Fr6Rb2Cu5Ag3 (Fmmm)

This crystal was derived from Fr3RbAu4 (Pmmm; itself a constructed crystal) by replacing Au by Ag, then replacing 62.5% of the Ag by Cu in an ordered pattern.

Our DFT code relaxed the cell in r2SCAN, with our DFT code's soft PAW datasets, plane waves to 500 eV, Gaussian smearing of 0.1 eV. A copy was also relaxed with the hybrid HSE06 (our DFT code) and PBEsol (our DFT code).

Computing times, on virtual CPUs of a shared AMD EPYC server
Method | k-points | One run
r2SCAN (our DFT code) | 5×5×5 | 2.1 min on 4 CPUs
r2SCAN (VASP) | 5×5×5 | not given
PBEsol (our DFT code) | 5×5×5 | 3.5 min on 2 CPUs
r2SCAN+SOC (our DFT code) | 5×5×5 | 1.9 min on 12 CPUs
HSE06 (our DFT code) | 5×5×5 | 1.9 min on 16 CPUs
One run is the wall time to compute the 16-atom cell from scratch, at fixed geometry with those k-points, plus any analysis of its bands, orbitals and charges, which differs between methods.

The crystal is orthorhombic (Fmmm). Its primitive cell in extended XYZ format, in Å:
16
Lattice="-4.3673 6.145 0 -4.3673 -6.145 0 4.3673 0 12.368" pbc="T T T"
Rb 0 0 6.184
Rb -4.367 0 6.184
Cu -2.184 -3.073 0
Cu -6.551 -0.055 3.23
Cu -2.184 0.055 3.23
Cu 2.184 0.055 9.138
Cu -2.184 -0.055 9.138
Ag -2.184 3.073 0
Ag -2.184 -3.073 6.242
Ag -2.184 3.073 6.126
Fr 0 0 0
Fr -4.367 0 0
Fr -4.324 -3.073 3.093
Fr -4.411 3.073 3.093
Fr -0.044 3.073 9.275
Fr 0.044 -3.073 9.275

Formation energy (eV/atom): r2SCAN gives 0.427, HSE06 gives 0.350, PBEsol gives 0.501
Volume per atom (Å³): r2SCAN gives 41.49, HSE06 gives 45.09, PBEsol gives 37.50
Bulk modulus (GPa): PBEsol gives 11
Shear modulus (GPa): PBEsol gives 6
Debye temperature from elasticity (K): PBEsol gives 102

It has no band gap in r2SCAN. It has none in HSE06 either. The machine-learned potential PET-MAD-S 1.6 has no result, as it relaxes the crystal to another structure.

At 0 K, PBEsol finds a vibration that is very soft or unstable. In r2SCAN it is unstable against its elements.